Relaxed structures: Cmc21 Si2N2O(100) on P63/mmc WSe2(0001)

2 cells of Si2N2O(100) on 6 of WSe2(0001), with [010] along [1-100]; the film is strained by +4.1% and +2.1% in the plane and −1.5% along its normal. The learned potential PET-MAD placed the film on the substrate, for up to three pairs of terminations. DFT then relaxed up to 6 Å on each side of the interface, with the rest of the substrate held and the rest of the film rigid, and the same atoms of each slab alone.

The interface (40 N, 20 O, 48 Se, 40 Si and 24 W atoms), relaxed in r2SCAN+rVV10:
172
Lattice="0 5.7146 0 -9.8979 0 0 0 0 61.44" pbc="T T F"
Se -8.242 0.946 6.956
Se -4.942 0.946 6.956
Se -1.643 0.946 6.956
Se -9.892 3.803 6.956
Se -6.592 3.803 6.956
Se -3.293 3.803 6.956
W -9.894 1.898 8.62
W -6.595 1.898 8.62
W -3.296 1.898 8.62
W -8.245 4.755 8.62
W -4.945 4.755 8.62
W -1.646 4.755 8.62
Se -8.245 0.945 10.28
Se -4.945 0.945 10.28
Se -1.646 0.945 10.28
Se -9.894 3.803 10.28
Se -6.595 3.803 10.28
Se -3.296 3.803 10.28
Se -6.599 1.905 13.596
Se -3.299 1.905 13.596
Se 0 1.905 13.596
Se -8.248 4.762 13.596
Se -4.949 4.762 13.596
Se -1.65 4.762 13.596
W -8.248 0.952 15.262
W -4.949 0.952 15.262
W -1.65 0.952 15.262
W -6.599 3.81 15.262
W -3.299 3.81 15.262
W 0 3.81 15.262
Se -6.599 1.905 16.929
Se -3.299 1.905 16.929
Se 0 1.905 16.929
Se -8.248 4.762 16.929
Se -4.949 4.762 16.929
Se -1.65 4.762 16.929
Se -8.248 0.952 20.138
Se -4.949 0.952 20.138
Se -1.65 0.952 20.138
Se -6.599 3.81 20.138
Se -3.299 3.81 20.138
Se 0 3.81 20.138
W -6.599 1.905 21.804
W -3.299 1.905 21.804
W 0 1.905 21.804
W -8.248 4.762 21.804
W -4.949 4.762 21.804
W -1.65 4.762 21.804
Se -8.248 0.952 23.47
Se -4.949 0.952 23.47
Se -1.65 0.952 23.47
Se -6.599 3.81 23.47
Se -3.299 3.81 23.47
Se 0 3.81 23.47
Se -6.603 0.018 26.765
Se -3.302 0.013 26.766
Se -0.006 0.013 26.766
Se -1.654 2.847 26.776
Se -8.256 2.865 26.773
Se -4.95 2.864 26.774
W -6.603 1.919 28.436
W -3.306 1.909 28.449
W -0.002 1.91 28.448
W -8.252 4.778 28.424
W -4.954 4.777 28.424
W -1.654 4.756 28.419
Se -6.603 0.012 30.102
Se -8.245 2.887 30.092
Se -4.961 2.885 30.093
Se -1.653 2.865 30.115
Se -3.292 5.702 30.085
Se -0.017 5.703 30.085
O -8.979 1.325 32.463
O -4.141 1.355 32.47
Si -8.834 1.516 33.966
Si -3.894 1.514 33.963
Si -1.369 3.127 34.34
N -2.193 1.671 34.546
Si -6.307 3.114 34.503
N -7.135 1.671 34.577
N -9.604 3.068 34.552
N -4.652 3.075 34.577
N -2.18 4.539 34.849
N -7.138 4.535 34.862
N -9.586 0.226 34.963
N -4.632 0.224 34.972
Si -6.308 0.323 35.303
Si -1.367 0.334 35.295
Si -8.839 4.431 35.305
Si -3.863 4.439 35.312
O -6.551 0.512 36.898
O -1.6 0.518 36.895
O -8.953 4.109 36.895
O -3.998 4.111 36.898
Si -6.3 0.292 38.484
Si -1.351 0.292 38.484
Si -8.774 4.355 38.487
Si -3.825 4.355 38.487
N -9.559 0.162 38.875
N -4.61 0.162 38.875
N -7.082 4.487 38.874
N -2.133 4.487 38.874
N -7.084 1.628 39.29
N -2.135 1.628 39.29
N -9.557 3.018 39.296
N -4.608 3.018 39.296
Si -8.774 1.499 39.68
Si -3.826 1.499 39.68
Si -6.3 3.15 39.679
Si -1.351 3.15 39.679
O -8.976 1.234 41.269
O -4.027 1.234 41.269
O -6.5 3.417 41.268
O -1.551 3.417 41.268
Si -8.774 1.497 42.859
Si -3.825 1.497 42.859
Si -6.3 3.15 42.856
Si -1.351 3.15 42.856
N -7.082 1.63 43.246
N -2.133 1.63 43.246
N -9.559 3.019 43.247
N -4.61 3.019 43.247
N -9.557 0.161 43.667
N -4.608 0.161 43.667
N -7.084 4.486 43.662
N -2.135 4.486 43.662
Si -6.3 0.292 44.051
Si -1.351 0.292 44.051
Si -8.774 4.356 44.052
Si -3.826 4.356 44.052
O -6.5 0.56 45.64
O -1.551 0.56 45.64
O -8.976 4.091 45.641
O -4.027 4.091 45.641
Si -6.3 0.292 47.228
Si -1.351 0.292 47.228
Si -8.774 4.355 47.231
Si -3.825 4.355 47.231
N -9.559 0.162 47.619
N -4.61 0.162 47.619
N -7.082 4.487 47.618
N -2.133 4.487 47.618
N -7.084 1.628 48.034
N -2.135 1.628 48.034
N -9.557 3.018 48.039
N -4.608 3.018 48.039
Si -8.774 1.499 48.424
Si -3.826 1.499 48.424
Si -6.3 3.15 48.423
Si -1.351 3.15 48.423
O -9.002 1.292 50.019
O -4.053 1.292 50.019
O -6.485 3.374 50.014
O -1.536 3.374 50.014
Si -8.791 1.492 51.618
Si -3.842 1.492 51.618
Si -6.365 3.088 51.609
Si -1.416 3.088 51.609
N -7.121 1.597 51.989
N -2.172 1.597 51.989
N -9.617 3.004 52.039
N -4.668 3.004 52.039
N -7.147 4.464 52.328
N -2.198 4.464 52.328
N -9.627 0.157 52.358
N -4.678 0.157 52.358
Si -8.8 4.43 52.383
Si -3.851 4.43 52.383
Si -6.382 0.301 52.995
Si -1.433 0.301 52.995
O -6.555 0.403 54.501
O -1.606 0.403 54.501

The strained slab of Cmc21 Si2N2O(100) alone (40 N, 20 O and 40 Si atoms), relaxed in r2SCAN+rVV10:
100
Lattice="0 5.7146 0 -9.8979 0 0 0 0 35.84" pbc="T T F"
O -9.054 1.408 6.893
O -4.091 1.409 6.895
Si -8.871 1.528 8.392
Si -3.92 1.527 8.396
N -7.17 1.675 9.031
N -2.22 1.675 9.035
Si -6.34 3.113 8.985
N -4.687 3.079 9.049
Si -1.388 3.114 8.987
N -9.633 3.078 9.051
N -7.162 4.54 9.332
N -2.212 4.541 9.334
N -9.61 0.233 9.412
N -4.664 0.232 9.412
Si -6.336 0.335 9.764
Si -1.384 0.335 9.763
Si -8.856 4.451 9.774
Si -3.907 4.451 9.773
O -6.561 0.527 11.364
O -1.61 0.525 11.363
O -8.971 4.141 11.367
O -4.023 4.142 11.366
Si -6.317 0.315 12.954
Si -1.368 0.315 12.954
Si -8.79 4.377 12.957
Si -3.841 4.377 12.957
N -9.576 0.183 13.345
N -4.627 0.183 13.345
N -7.099 4.509 13.344
N -2.15 4.509 13.344
N -7.101 1.65 13.76
N -2.152 1.65 13.76
N -9.574 3.04 13.765
N -4.625 3.04 13.765
Si -6.316 3.172 14.149
Si -1.367 3.172 14.149
Si -8.791 1.521 14.15
Si -3.842 1.521 14.15
O -8.993 1.256 15.739
O -4.044 1.256 15.739
O -6.517 3.439 15.738
O -1.568 3.439 15.738
Si -8.79 1.519 17.329
Si -3.841 1.519 17.329
Si -6.317 3.172 17.326
Si -1.368 3.172 17.326
N -7.099 1.652 17.716
N -2.15 1.652 17.716
N -9.576 3.041 17.717
N -4.627 3.041 17.717
N -9.574 0.183 18.137
N -4.625 0.183 18.137
N -7.101 4.508 18.132
N -2.152 4.508 18.132
Si -6.316 0.314 18.521
Si -1.367 0.314 18.521
Si -8.791 4.378 18.522
Si -3.842 4.378 18.522
O -6.517 0.582 20.11
O -1.568 0.582 20.11
O -8.993 4.113 20.111
O -4.044 4.113 20.111
Si -6.317 0.315 21.698
Si -1.368 0.315 21.698
Si -8.79 4.377 21.701
Si -3.841 4.377 21.701
N -9.576 0.183 22.089
N -4.627 0.183 22.089
N -7.099 4.509 22.088
N -2.15 4.509 22.088
N -7.101 1.65 22.504
N -2.152 1.65 22.504
N -9.574 3.04 22.509
N -4.625 3.04 22.509
Si -8.791 1.521 22.894
Si -3.842 1.521 22.894
Si -6.316 3.172 22.893
Si -1.367 3.172 22.893
O -9.019 1.314 24.488
O -4.07 1.314 24.488
O -6.502 3.396 24.484
O -1.553 3.396 24.484
Si -8.807 1.514 26.087
Si -3.858 1.514 26.087
Si -6.381 3.11 26.079
Si -1.433 3.11 26.079
N -7.138 1.619 26.458
N -2.189 1.619 26.458
N -9.634 3.026 26.509
N -4.685 3.026 26.509
N -9.644 0.179 26.828
N -4.695 0.179 26.828
N -7.163 4.486 26.798
N -2.214 4.486 26.798
Si -8.816 4.452 26.853
Si -3.867 4.452 26.853
Si -6.399 0.323 27.464
Si -1.45 0.323 27.464
O -6.572 0.425 28.971
O -1.623 0.425 28.971
